Relaxed point defects in Ru2Si3 (Pbcn)

Each is one defect in a periodic cell, named by the atoms that it adds and removes. Nearby atoms may have rearranged, and its site needn't be the most stable one. Unless it was free, the lattice is the bulk crystal's, which may come from another functional.

One interstitial Fe atom (FeRu32Si48, charge +3, atomic moments summing to 3 μB), relaxed in r2SCAN:
81
Lattice="0 8.9462 -5.5363 0 8.9462 5.5363 11.0841 0 0" pbc="T T T"
Si 2.012 8.36 -5.029
Ru 0.002 9.234 -4.153
Ru 5.545 9.628 -4.153
Ru 2.716 10.656 -4.237
Ru 8.371 10.656 -4.07
Si 4.09 8.004 -3.339
Si 9.077 8.359 -3.277
Si 0.823 7.061 -3.067
Si 4.73 11.564 -3.075
Si 6.343 6.342 -2.499
Si 3.543 5.027 -2.302
Si 2.006 9.513 -2.291
Si 10.175 10.643 -2.308
Si 9.566 5.335 -2.204
Si 7.029 9.852 -2.202
Si 3.672 14.063 -2.249
Si 9.57 14.294 -2.177
Ru 2.809 2.791 -1.475
Ru 2.719 7.256 -1.454
Ru 2.846 11.758 -1.45
Ru 0.039 12.709 -1.485
Ru 5.512 4.1 -1.386
Ru 5.539 8.262 -1.391
Ru 0.007 8.589 -1.382
Ru 5.576 13.046 -1.384
Ru 8.242 2.812 -1.319
Ru 11.049 3.763 -1.285
Ru 8.354 7.261 -1.316
Ru 8.279 11.737 -1.295
Si 1.519 5.346 -0.593
Si 4.103 9.892 -0.582
Si 1.521 14.281 -0.566
Si 0.913 1.697 -0.462
Si 7.416 5.117 -0.521
Si 7.545 13.973 -0.467
Si 9.056 9.451 -0.432
Si 4.71 6.311 -0.343
Si 0.854 10.795 -0.319
Si 4.746 15.287 -0.271
Si 6.357 2.618 0.305
Si 10.266 7.129 0.313
Si 6.363 11.556 0.325
Si 10.266 16.007 0.297
Si 3.626 3.881 0.432
Si 9.293 3.888 0.516
Si 2.003 8.389 0.476
Si 3.554 12.843 0.505
Si 6.969 7.962 0.578
Si 9.655 12.443 0.561
Si 7.001 16.954 0.569
Ru 2.803 6.109 1.319
Ru 2.729 10.618 1.303
Ru 2.822 15.089 1.312
Fe 0.002 2.746 1.383
Ru 5.544 4.861 1.384
Ru 0.002 5.2 1.383
Ru 8.285 6.11 1.448
Ru 0.002 9.306 1.384
Ru 5.544 9.603 1.383
Ru 5.544 13.768 1.384
Ru 0.002 14.062 1.383
Ru 8.359 10.618 1.464
Ru 8.267 15.089 1.454
Si 4.12 7.962 2.188
Si 1.433 12.441 2.206
Si 1.795 3.888 2.251
Si 7.463 3.881 2.334
Si 9.084 8.389 2.29
Si 7.534 12.844 2.262
Si 4.725 11.556 2.442
Si 0.822 7.129 2.453
Si 6.379 6.312 3.109
Si 10.233 10.795 3.085
Si 2.033 9.451 3.199
Si 6.985 9.892 3.349
Ru 2.735 7.261 4.083
Ru 11.081 8.589 4.147
Ru 8.37 7.256 4.221
Ru 5.549 8.262 4.157
Si 4.059 9.851 4.97
Si 9.083 9.514 5.058

One interstitial Fe atom (FeRu64Si96, charge +2, atomic moments summing to 3.9 μB), relaxed in r2SCAN:
161
Lattice="0 -8.9462 -11.0726 0 8.9462 -11.0726 11.0841 -8.9462 0" pbc="T T T"
Ru 5.542 -4.111 -20.761
Ru 2.816 -2.787 -20.83
Ru 0 0.361 -20.763
Ru 8.358 -7.26 -20.679
Si 7.535 -5.03 -19.861
Si 0.816 -1.835 -19.693
Si 10.265 -7.096 -19.061
Si 3.559 -3.904 -18.904
Si 1.991 0.57 -18.892
Si 7.006 -8.015 -18.798
Ru 2.722 -1.68 -18.058
Ru 11.082 -9.287 -17.997
Ru 5.541 -4.829 -17.992
Ru 8.263 -6.144 -17.92
Si 1.478 -3.555 -17.209
Si 9.091 -8.366 -17.098
Si 7.533 -3.904 -17.096
Si 4.73 -2.628 -16.933
Si 0.818 1.856 -16.93
Si 10.263 -10.739 -16.298
Si 6.362 -6.315 -16.292
Si 3.608 -5.045 -16.175
Si 1.992 -0.545 -16.133
Si 7.016 -9.853 -16.037
Si 9.61 -5.395 -16.036
Si 6.998 -0.936 -16.038
Ru 2.705 -7.224 -15.308
Ru 2.806 -2.813 -15.289
Ru 2.727 1.682 -15.296
Ru 8.278 -11.759 -15.16
Ru 5.538 -8.261 -15.223
Ru 8.357 -7.265 -15.153
Ru 5.547 -4.102 -15.219
Ru 0 -3.718 -15.225
Ru 8.263 -2.796 -15.153
Ru 0 0.372 -15.225
Ru 5.546 0.685 -15.227
Ru 0 5.146 -15.225
Si 4.069 -0.907 -14.413
Si 1.474 3.551 -14.414
Si 9.092 -9.492 -14.316
Si 1.776 -5.045 -14.33
Si 7.532 -5.036 -14.32
Si 4.728 -6.313 -14.152
Si 0.821 -1.793 -14.152
Si 4.722 2.632 -14.158
Si 6.355 -11.575 -13.517
Si 10.267 -7.091 -13.52
Si 6.374 -2.621 -13.518
Si 1.996 -8.37 -13.364
Si 1.993 0.581 -13.352
Si 7.009 -8.014 -13.261
Si 3.667 -3.819 -13.325
Si 9.613 -3.553 -13.267
Si 7.026 0.923 -13.279
Si 9.607 -12.5 -13.241
Ru 5.545 -9.625 -12.456
Ru 2.848 -6.142 -12.517
Ru 0.019 -5.162 -12.495
Ru 5.569 -4.832 -12.452
Ru 2.73 -1.668 -12.527
Ru 5.549 -0.672 -12.459
Ru 0.002 -0.34 -12.453
Ru 2.822 2.803 -12.529
Ru 0.004 3.799 -12.451
Ru 8.362 -10.626 -12.392
Ru 8.273 -6.148 -12.384
Ru 8.365 -1.676 -12.381
Si 4.078 0.931 -11.652
Si 9.092 -8.376 -11.558
Si 4.076 -8.028 -11.644
Si 7.548 -3.906 -11.554
Si 1.479 -3.554 -11.649
Si 1.476 5.397 -11.641
Si 7.525 -12.85 -11.545
Si 9.074 0.521 -11.5
Si 4.724 -11.569 -11.386
Si 0.846 -7.093 -11.382
Si 4.745 -2.596 -11.355
Si 0.819 1.851 -11.389
Si 10.268 -10.781 -10.756
Si 6.362 -6.319 -10.753
Si 10.267 -1.848 -10.745
Si 6.356 2.634 -10.748
Si 1.993 -9.506 -10.584
Si 3.558 -5.034 -10.58
Si 1.987 -0.556 -10.594
Si 3.549 3.916 -10.589
Si 9.621 -14.341 -10.5
Si 7.015 -9.863 -10.499
Si 9.616 -5.395 -10.498
Si 7.008 -0.921 -10.493
Ru 2.727 -7.266 -9.758
Ru 2.819 -2.79 -9.764
Ru 2.726 1.686 -9.771
Ru 5.542 -8.264 -9.688
Ru 5.542 -4.107 -9.688
Ru 0.003 -3.793 -9.703
Ru 11.081 -3.793 -9.674
Ru 0 0.361 -9.686
Ru 5.542 0.685 -9.688
Ru 8.268 -11.733 -9.62
Ru 8.358 -7.266 -9.619
Ru 8.265 -2.79 -9.613
Si 4.07 -9.863 -8.878
Si 1.469 -5.394 -8.879
Si 4.076 -0.921 -8.885
Si 1.463 3.552 -8.877
Si 9.092 -9.506 -8.793
Si 7.526 -5.035 -8.797
Si 9.097 -0.556 -8.783
Si 4.722 -6.319 -8.624
Si 0.817 -1.848 -8.632
Si 4.728 2.634 -8.63
Si 6.361 -11.569 -7.991
Si 10.238 -7.093 -7.995
Si 6.339 -2.597 -8.022
Si 2.01 0.521 -7.877
Si 3.536 -3.906 -7.824
Si 9.608 -12.495 -7.737
Si 7.008 -8.028 -7.732
Si 9.606 -3.553 -7.729
Ru 2.812 -6.148 -6.993
Ru 2.719 -1.676 -6.996
Ru 2.822 2.792 -7.014
Ru 11.08 -14.093 -6.926
Ru 8.358 -10.616 -6.85
Ru 5.539 -9.625 -6.922
Ru 11.076 -9.312 -6.926
Ru 8.236 -6.143 -6.86
Ru 11.065 -5.162 -6.881
Ru 5.515 -4.832 -6.925
Ru 5.535 -0.672 -6.918
Ru 8.354 -1.668 -6.85
Si 4.075 -8.014 -6.116
Si 7.417 -3.82 -6.052
Si 1.471 -3.553 -6.111
Si 4.057 0.922 -6.098
Si 9.088 -8.371 -6.013
Si 0.885 1.733 -6.014
Si 4.71 -2.621 -5.859
Si 10.255 -10.818 -5.235
Si 6.356 -6.313 -5.225
Si 3.552 -5.035 -5.057
Si 9.309 -5.045 -5.047
Si 2.009 -0.576 -5.036
Ru 5.537 -4.101 -4.158
Ru 2.821 -2.796 -4.224
Ru 0 0.295 -4.152
Fe 0 2.757 -4.152
Ru 8.38 -7.224 -4.069
Si 9.075 -9.523 -3.268
Si 4.087 -0.936 -3.339
Si 7.477 -5.045 -3.202
Si 0.829 -1.872 -3.069
Si 10.199 -7.213 -2.291
Si 3.551 -3.904 -2.281
Ru 2.727 -1.67 -1.454
Ru 5.543 -4.829 -1.385
Ru 0.008 -0.365 -1.379
Ru 8.262 -6.155 -1.29

One interstitial P atom (PRu32Si48, charge -3), loosely relaxed in r2SCAN:
81
Lattice="0 8.9462 -5.5363 0 8.9462 5.5363 11.0841 0 0" pbc="T T T"
Si 2.03 8.378 -5.055
Si 7.119 8.124 -4.957
Ru 0.01 9.111 -4.165
Ru 5.542 9.615 -4.154
Ru 2.856 10.564 -4.242
Ru 8.217 10.569 -4.068
Si 3.975 8.125 -3.359
Si 9.064 8.402 -3.249
Si 0.84 7.103 -3.095
Si 4.736 11.568 -3.081
Si 6.328 6.343 -2.533
Si 3.531 4.988 -2.293
Si 1.995 9.534 -2.3
Si 10.239 10.765 -2.325
Si 9.645 5.443 -2.201
Si 6.973 9.847 -2.177
Si 3.631 14.028 -2.228
Ru 2.855 2.733 -1.482
Ru 11.077 3.806 -1.481
Ru 2.728 7.249 -1.467
Ru 5.519 4.076 -1.387
Ru 5.522 8.23 -1.385
Ru 0.009 8.632 -1.382
Ru 2.862 11.729 -1.442
Ru 5.573 13.037 -1.374
Ru 8.227 2.768 -1.321
Ru 8.34 7.258 -1.314
Ru 8.229 11.679 -1.27
Ru 11.065 12.751 -1.162
Si 1.381 5.472 -0.68
Si 4.102 9.877 -0.577
Si 7.447 5.081 -0.547
Si 9.046 9.465 -0.461
Si 7.612 13.946 -0.519
Si 1.366 14.456 -0.548
Si 0.865 1.761 -0.418
Si 4.702 6.255 -0.365
Si 0.837 10.785 -0.29
Si 4.753 15.273 -0.256
Si 6.339 2.624 0.326
Si 10.232 7.177 0.293
Si 6.356 11.552 0.345
Si 10.247 16.036 0.354
Si 9.325 3.81 0.526
Si 3.57 3.852 0.464
Si 2.024 8.389 0.463
Si 3.52 12.853 0.497
Si 6.919 7.878 0.586
Si 9.592 12.49 0.622
Ru 11.079 5.284 1.213
Ru 2.814 6.087 1.307
Ru 2.731 10.6 1.307
Ru 2.838 15.078 1.312
P 0.005 2.768 1.382
Ru 5.54 4.847 1.386
Ru 8.274 6.081 1.446
Ru 0.006 9.262 1.391
Ru 5.545 9.575 1.386
Ru 5.534 13.734 1.389
Ru 0 14.109 1.427
Ru 8.355 10.602 1.477
Ru 8.244 15.072 1.457
Si 4.159 7.887 2.181
Si 1.474 12.477 2.196
Si 1.688 3.864 2.308
Si 7.505 3.86 2.335
Si 9.064 8.371 2.272
Si 7.541 12.849 2.289
Si 0.833 7.132 2.381
Si 4.729 11.542 2.433
Si 6.404 6.258 3.127
Si 10.25 10.786 3.079
Si 2.031 9.447 3.221
Si 9.919 5.572 3.342
Si 7.015 9.839 3.352
Ru 2.741 7.256 4.069
Ru 11.081 8.57 4.132
Ru 8.384 7.256 4.214
Ru 5.566 8.224 4.152
Si 4.102 9.826 4.945
Si 9.112 9.514 5.085

One interstitial P atom (PRu32Si48, charge -1), loosely relaxed in r2SCAN:
81
Lattice="0 8.9462 -5.5363 0 8.9462 5.5363 11.0841 0 0" pbc="T T T"
Si 7.11 8.131 -4.959
Si 2.185 8.339 -5.035
Ru 2.759 10.637 -4.254
Ru 0.221 9.08 -4.171
Ru 5.496 9.6 -4.162
Ru 8.19 10.615 -4.107
Si 4.145 7.904 -3.348
Si 9.14 8.42 -3.282
Si 0.868 7.054 -3.079
Si 4.717 11.558 -3.103
Si 6.362 6.335 -2.544
Si 3.516 4.988 -2.285
Si 1.999 9.469 -2.333
Si 3.569 13.982 -2.257
Si 9.689 5.484 -2.232
Si 6.979 9.853 -2.202
Si 10.259 10.732 -2.134
Ru 2.809 2.757 -1.484
Ru 11.065 3.797 -1.471
Ru 2.725 7.24 -1.458
Ru 2.841 11.695 -1.467
Ru 8.199 2.791 -1.357
Ru 5.492 4.08 -1.402
Ru 5.536 8.228 -1.395
Ru 11.065 8.602 -1.379
Ru 5.547 13.034 -1.397
Ru 8.349 7.257 -1.336
Ru 8.227 11.706 -1.287
Ru 0.024 12.775 -1.289
Si 7.395 5.109 -0.557
Si 1.431 5.381 -0.604
Si 4.073 9.834 -0.599
Si 1.365 14.482 -0.574
Si 7.559 13.96 -0.513
Si 0.818 1.775 -0.378
Si 4.7 6.272 -0.355
Si 9.005 9.428 -0.446
Si 0.863 10.811 -0.272
Si 4.754 15.24 -0.323
Si 6.307 2.617 0.293
Si 10.264 7.125 0.314
Si 6.351 11.553 0.324
Si 9.344 3.968 0.372
Si 10.281 16.071 0.363
Si 3.571 3.873 0.454
Si 1.995 8.369 0.465
Si 3.549 12.828 0.451
Si 6.924 7.882 0.577
Si 9.585 12.508 0.572
Ru 2.801 6.102 1.302
Ru 2.73 10.589 1.298
Ru 2.852 15.023 1.297
P 10.477 2.363 1.361
Ru 5.538 4.853 1.367
Ru 0.013 5.216 1.378
Ru 8.287 6.079 1.431
Ru 0.002 9.275 1.378
Ru 5.539 9.582 1.363
Ru 5.547 13.741 1.364
Ru 0.01 14.09 1.38
Ru 8.265 15.084 1.432
Ru 8.352 10.608 1.455
Si 1.633 3.72 2.227
Si 4.098 7.96 2.169
Si 1.492 12.49 2.169
Si 7.556 12.859 2.249
Si 7.493 3.876 2.31
Si 9.075 8.38 2.278
Si 0.823 7.134 2.424
Si 4.717 11.548 2.414
Si 6.374 6.276 3.105
Si 10.24 10.796 3.059
Si 1.986 9.464 3.232
Si 6.985 9.854 3.32
Si 9.79 5.536 3.379
Ru 2.742 7.251 4.056
Ru 5.544 8.238 4.137
Ru 11.031 8.594 4.129
Ru 8.351 7.246 4.201
Si 4.101 9.873 4.937
Si 9.029 9.529 5.004

One interstitial P atom (PRu32Si48, charge +1), loosely relaxed in r2SCAN:
81
Lattice="0 8.9462 -5.5363 0 8.9462 5.5363 11.0841 0 0" pbc="T T T"
Si 2.04 8.387 -5.094
Ru 2.733 10.584 -4.245
Ru 0.037 9.173 -4.107
Ru 5.561 9.588 -4.147
Ru 8.417 10.596 -4.074
Si 4.035 8.022 -3.345
Si 9.036 8.353 -3.283
Si 1.426 12.427 -3.326
Si 0.906 7.116 -3.192
Si 4.702 11.53 -3.093
Si 6.352 6.312 -2.504
Si 10.268 10.648 -2.355
Si 3.516 5.011 -2.273
Si 10.035 5.863 -2.334
Si 1.942 9.46 -2.303
Si 3.524 13.928 -2.282
Si 6.96 9.906 -2.193
Si 9.494 14.171 -2.098
Ru 11.025 3.78 -1.632
Ru 2.788 2.765 -1.48
Ru 2.706 7.232 -1.459
Ru 2.806 11.675 -1.465
Ru 5.465 4.008 -1.394
Ru 5.542 8.225 -1.387
Ru 11.045 8.44 -1.368
Ru 11.077 12.631 -1.351
Ru 5.522 13.013 -1.392
Ru 8.228 2.786 -1.288
Ru 8.355 7.206 -1.282
Ru 8.266 11.716 -1.292
Si 4.181 1.039 -0.592
Si 1.396 5.31 -0.556
Si 4.043 9.8 -0.594
Si 1.459 14.29 -0.632
Si 9.065 9.447 -0.478
Si 0.835 1.791 -0.379
Si 7.188 5.151 -0.421
Si 7.495 13.928 -0.448
Si 9.471 4.889 -0.256
Si 4.672 6.311 -0.294
Si 0.825 10.735 -0.275
Si 4.709 15.231 -0.32
Si 6.354 11.553 0.331
Si 10.248 16.033 0.286
Si 6.399 2.61 0.355
Si 3.561 12.821 0.434
Si 3.513 3.861 0.478
Si 10.311 7.162 0.515
Si 1.994 8.321 0.501
Si 7.071 8.092 0.595
Si 9.616 12.432 0.618
Si 6.966 16.874 0.572
P 10.292 2.963 0.656
Ru 2.79 6.089 1.306
Ru 2.716 10.579 1.292
Ru 0.02 14.081 1.275
Ru 2.828 15.039 1.286
Ru 5.517 4.803 1.383
Ru 11.073 9.243 1.387
Ru 5.515 9.593 1.377
Ru 5.548 13.729 1.376
Ru 8.249 6.147 1.492
Ru 8.326 10.56 1.456
Ru 8.264 15.057 1.471
Ru 11.005 5.16 1.56
Si 1.538 12.523 2.12
Si 4.092 7.937 2.189
Si 7.538 3.862 2.272
Si 7.574 12.858 2.312
Si 9.045 8.392 2.368
Si 4.678 11.564 2.383
Si 0.815 7.076 2.525
Si 10.214 10.736 3.045
Si 6.332 6.271 3.122
Si 2.013 9.456 3.237
Si 6.815 10.049 3.369
Ru 2.705 7.217 4.064
Ru 8.338 7.187 4.249
Ru 5.524 8.253 4.153
Ru 11.049 8.63 4.168
Si 8.952 9.46 4.988

One interstitial P atom (PRu32Si48, charge +3), loosely relaxed in r2SCAN:
81
Lattice="0 8.9462 -5.5363 0 8.9462 5.5363 11.0841 0 0" pbc="T T T"
P 3.643 8.657 -5.18
Si 7.14 8.221 -4.91
Ru 2.783 10.688 -4.291
Ru 0.014 9.468 -4.196
Ru 5.55 9.739 -4.17
Ru 8.361 10.637 -4.073
Si 1.172 12.173 -3.401
Si 4.3 7.624 -3.303
Si 9.222 8.378 -3.218
Si 4.705 11.597 -3.022
Si 1.961 9.428 -2.465
Si 6.385 6.332 -2.392
Si 0.719 6.48 -2.41
Si 10.23 10.764 -2.395
Si 3.516 13.983 -2.326
Si 3.594 5.089 -2.206
Si 9.378 5.228 -2.223
Si 7.039 9.849 -2.185
Ru 2.801 2.915 -1.451
Ru 0.018 3.891 -1.454
Ru 2.777 11.77 -1.49
Ru 5.544 4.06 -1.367
Ru 2.76 7.3 -1.426
Ru 5.543 8.288 -1.351
Ru 11.081 8.562 -1.404
Ru 11.052 12.75 -1.395
Ru 5.528 13.093 -1.358
Ru 8.298 2.88 -1.323
Ru 8.342 7.292 -1.303
Ru 8.262 11.767 -1.309
Si 4.654 1.634 -0.743
Si 3.934 9.783 -0.621
Si 1.625 14.134 -0.624
Si 9.104 9.51 -0.461
Si 7.532 14.01 -0.473
Si 0.858 1.87 -0.4
Si 7.512 5.077 -0.424
Si 1.653 5.216 -0.438
Si 4.725 15.201 -0.411
Si 0.838 10.786 -0.348
Si 4.743 6.411 -0.203
Si 6.353 11.495 0.198
Si 10.081 16.024 0.23
Si 10.268 7.08 0.304
Si 3.61 12.816 0.422
Si 6.47 2.77 0.455
Si 1.963 8.411 0.491
Si 9.739 3.458 0.57
Si 3.535 3.942 0.6
Si 7.037 8.107 0.59
Si 9.699 12.424 0.575
Si 1.25 16.567 0.571
Ru 2.835 6.24 1.348
Ru 2.733 10.65 1.306
Ru 11.045 14.165 1.337
Ru 5.558 4.876 1.41
Ru 0.01 5.149 1.387
Ru 11.077 9.343 1.37
Ru 5.535 9.674 1.401
Ru 5.5 13.892 1.422
Ru 2.744 14.875 1.37
Ru 8.259 6.214 1.484
Ru 8.348 10.655 1.454
Ru 8.219 15.16 1.462
Si 1.599 12.665 2.117
Si 3.964 8.189 2.216
Si 7.46 12.836 2.224
Si 7.605 3.998 2.321
Si 9.111 8.41 2.266
Si 4.746 11.67 2.342
Si 0.805 7.127 2.435
Si 10.293 10.861 3.046
Si 6.33 6.414 3.079
Si 9.646 5.491 3.348
Si 1.994 9.572 3.27
Si 7.081 9.826 3.345
Ru 2.698 7.305 4.141
Ru 11.057 8.62 4.127
Ru 8.292 7.362 4.218
Ru 5.452 8.359 4.23
Si 9.125 9.609 5.038

One interstitial P atom (PRu32Si48, charge +5), loosely relaxed in r2SCAN:
81
Lattice="0 8.9462 -5.5363 0 8.9462 5.5363 11.0841 0 0" pbc="T T T"
Si 1.948 8.401 -5.055
Si 7.078 8.1 -4.91
Ru 2.818 10.735 -4.274
Ru 5.535 9.742 -4.152
Ru 0.095 9.544 -4.101
Ru 8.376 10.665 -4.096
Si 4.204 7.96 -3.414
Si 9.26 8.365 -3.325
Si 1.054 12.016 -3.274
Si 0.801 7.226 -3.201
Si 6.403 6.376 -2.446
Si 3.563 5.068 -2.254
Si 2.014 9.602 -2.315
Si 10.212 10.793 -2.324
Si 4.906 10.929 -2.26
Si 9.594 5.393 -2.196
Si 7.322 9.703 -2.199
Si 9.428 14.152 -2.227
Ru 2.771 7.451 -1.479
Ru 5.558 8.398 -1.45
Ru 2.813 11.799 -1.453
Ru 2.892 2.802 -1.435
Ru 5.599 4.088 -1.351
Ru 0.042 8.573 -1.372
Ru 5.564 13.071 -1.382
Ru 8.379 2.883 -1.338
Ru 0.129 3.923 -1.339
Ru 8.363 7.367 -1.323
Ru 8.307 11.836 -1.32
Ru 0.015 12.813 -1.338
Si 0.975 6.093 -0.737
Si 1.696 14.246 -0.62
Si 0.847 1.846 -0.453
Si 7.563 5.076 -0.471
Si 6.482 1.879 -0.443
Si 4.658 6.347 -0.407
Si 9.125 9.528 -0.393
Si 3.872 9.653 -0.438
Si 7.517 14.023 -0.415
Si 4.735 15.28 -0.352
Si 0.847 10.888 -0.246
Si 10.326 15.756 -0.038
Si 6.393 11.575 0.314
Si 2.14 4.134 0.386
Si 10.212 7.186 0.403
Si 3.632 12.88 0.499
Si 9.554 3.663 0.608
Si 6.732 7.712 0.584
Si 2.014 8.414 0.599
Si 9.643 12.599 0.603
P 4.713 3.06 0.666
Ru 2.799 6.254 1.262
Ru 2.75 10.731 1.323
Ru 2.847 15.144 1.316
Ru 0.073 5.148 1.381
Ru 5.567 5.115 1.375
Ru 0.037 9.37 1.397
Ru 5.588 9.611 1.37
Ru 5.584 13.851 1.402
Ru 0.055 14.168 1.4
Ru 8.318 6.162 1.452
Ru 8.434 10.735 1.452
Ru 8.318 15.176 1.455
Si 7.342 3.816 2.221
Si 4.358 7.782 2.164
Si 1.593 12.64 2.216
Si 9.185 8.394 2.274
Si 7.562 12.903 2.264
Si 4.795 11.578 2.438
Si 0.868 7.057 2.543
Si 3.598 4.964 3.044
Si 10.339 10.944 3.033
Si 7.262 9.625 3.137
Si 6.419 6.337 3.185
Si 2.004 9.532 3.159
Ru 2.81 7.359 4.079
Ru 8.369 7.346 4.212
Ru 5.616 8.384 4.21
Ru 0.052 8.608 4.18
Si 3.816 9.621 4.896
Si 9.213 9.58 5.087

One interstitial P atom (PRu32Si48, charge -2, atomic moments summing to 0.9 μB), loosely relaxed in r2SCAN:
81
Lattice="0 8.9462 -5.5363 0 8.9462 5.5363 11.0841 0 0" pbc="T T T"
Si 7.113 8.13 -4.958
Si 2.023 8.388 -5.045
Ru 11.075 9.135 -4.169
Ru 5.537 9.619 -4.154
Ru 2.862 10.59 -4.24
Ru 8.219 10.567 -4.063
Si 3.976 8.12 -3.358
Si 9.05 8.387 -3.254
Si 0.834 7.09 -3.096
Si 4.754 11.574 -3.075
Si 6.33 6.347 -2.535
Si 3.548 4.996 -2.316
Si 1.995 9.524 -2.303
Si 10.179 10.694 -2.277
Si 9.622 5.413 -2.208
Si 6.963 9.843 -2.175
Si 3.639 14.05 -2.212
Ru 2.831 2.759 -1.481
Ru 2.722 7.242 -1.47
Ru 11.072 3.792 -1.448
Ru 5.517 4.073 -1.384
Ru 5.516 8.231 -1.387
Ru 0.002 8.61 -1.392
Ru 2.852 11.731 -1.449
Ru 5.57 13.042 -1.37
Ru 8.236 2.779 -1.322
Ru 8.338 7.248 -1.312
Ru 8.215 11.672 -1.27
Ru 11.057 12.755 -1.258
Si 1.47 5.382 -0.664
Si 4.111 9.893 -0.577
Si 1.378 14.435 -0.57
Si 7.447 5.077 -0.537
Si 7.614 13.949 -0.524
Si 0.844 1.783 -0.364
Si 4.702 6.258 -0.37
Si 9.027 9.435 -0.429
Si 0.833 10.796 -0.308
Si 4.753 15.292 -0.242
Si 6.348 2.619 0.32
Si 10.242 7.15 0.289
Si 6.351 11.554 0.349
Si 3.634 3.849 0.441
Si 10.25 16.043 0.351
Si 9.346 3.801 0.524
Si 2.019 8.392 0.45
Si 3.517 12.854 0.49
Si 6.88 7.833 0.59
Si 9.594 12.492 0.581
Ru 0.019 5.255 1.234
Ru 2.828 6.085 1.307
Ru 2.721 10.604 1.303
Ru 2.828 15.081 1.305
Ru 5.562 4.865 1.387
Ru 0 9.27 1.378
Ru 5.542 9.574 1.385
Ru 5.529 13.739 1.393
Ru 11.08 14.099 1.403
P 11.048 2.795 1.545
Ru 8.288 6.081 1.45
Ru 8.356 10.614 1.477
Ru 8.247 15.075 1.453
Si 1.802 3.855 2.215
Si 4.157 7.895 2.186
Si 1.452 12.465 2.191
Si 7.518 3.866 2.334
Si 9.058 8.377 2.261
Si 7.541 12.847 2.28
Si 0.847 7.142 2.375
Si 4.719 11.54 2.432
Si 6.4 6.267 3.138
Si 10.252 10.78 3.082
Si 2.016 9.468 3.233
Si 7.017 9.847 3.349
Si 9.918 5.643 3.351
Ru 2.737 7.272 4.072
Ru 11.077 8.566 4.124
Ru 8.376 7.27 4.212
Ru 5.562 8.237 4.155
Si 4.085 9.831 4.943
Si 9.117 9.521 5.088

One interstitial P atom (PRu32Si48, charge +2, atomic moments summing to 0.9 μB), loosely relaxed in r2SCAN:
81
Lattice="0 8.9462 -5.5363 0 8.9462 5.5363 11.0841 0 0" pbc="T T T"
Si 2.038 8.38 -5.005
Si 6.99 7.953 -4.919
Ru 2.713 10.649 -4.226
Ru 0.005 9.281 -4.12
Ru 5.562 9.608 -4.12
Ru 8.399 10.652 -4.016
Si 4.226 7.865 -3.344
Si 0.843 7.178 -3.152
Si 9.1 8.378 -3.215
P 1.055 12.164 -3.073
Si 4.726 11.386 -2.843
Si 6.378 6.304 -2.42
Si 10.278 10.807 -2.372
Si 2.021 9.507 -2.263
Si 3.505 13.934 -2.291
Si 3.504 5.029 -2.199
Si 7.1 9.788 -2.152
Si 9.525 5.3 -2.129
Ru 2.837 2.747 -1.438
Ru 5.563 4.092 -1.355
Ru 2.752 7.329 -1.439
Ru 5.551 8.256 -1.362
Ru 2.784 11.734 -1.431
Ru 5.547 13.053 -1.351
Ru 8.302 2.826 -1.258
Ru 0.063 3.805 -1.312
Ru 8.356 7.277 -1.261
Ru 0.023 8.538 -1.342
Ru 8.258 11.69 -1.225
Ru 11.057 12.725 -1.095
Si 0.87 6.054 -0.815
Si 3.999 9.771 -0.515
Si 1.382 14.45 -0.525
Si 0.786 1.701 -0.422
Si 7.507 5.073 -0.423
Si 9.104 9.502 -0.409
Si 7.589 13.946 -0.45
Si 4.714 6.292 -0.331
Si 4.722 15.213 -0.32
Si 0.811 10.751 -0.207
Si 6.355 11.524 0.331
Si 6.443 2.603 0.37
Si 1.778 3.974 0.396
Si 10.262 16.038 0.38
Si 4.033 3.598 0.49
Si 10.179 7.217 0.454
Si 3.548 12.864 0.5
Si 9.49 3.718 0.648
Si 6.947 7.9 0.636
Si 2.103 8.382 0.596
Si 9.542 12.561 0.705
Ru 0.064 5.246 1.287
Ru 2.84 6.112 1.276
Ru 2.731 10.654 1.342
Ru 5.629 4.94 1.416
Ru 0.027 9.256 1.447
Ru 5.547 9.58 1.422
Ru 5.544 13.774 1.423
Ru 2.828 15.071 1.354
Ru 8.329 6.103 1.528
Ru 8.37 10.625 1.539
Ru 0.007 14.126 1.508
Ru 8.278 15.071 1.512
Si 4.354 7.696 2.188
Si 1.539 12.556 2.206
Si 7.503 12.824 2.32
Si 7.537 3.898 2.398
Si 9.054 8.416 2.366
Si 4.738 11.573 2.433
Si 0.896 7.112 2.466
Si 10.276 10.813 3.097
Si 6.442 6.28 3.198
Si 2.046 9.451 3.229
Si 9.88 5.537 3.409
Si 6.962 9.938 3.399
Ru 2.759 7.281 4.108
Ru 5.577 8.25 4.199
Ru 0.021 8.549 4.197
Ru 8.396 7.265 4.282
Si 3.984 9.715 4.986
Si 9.104 9.505 5.11
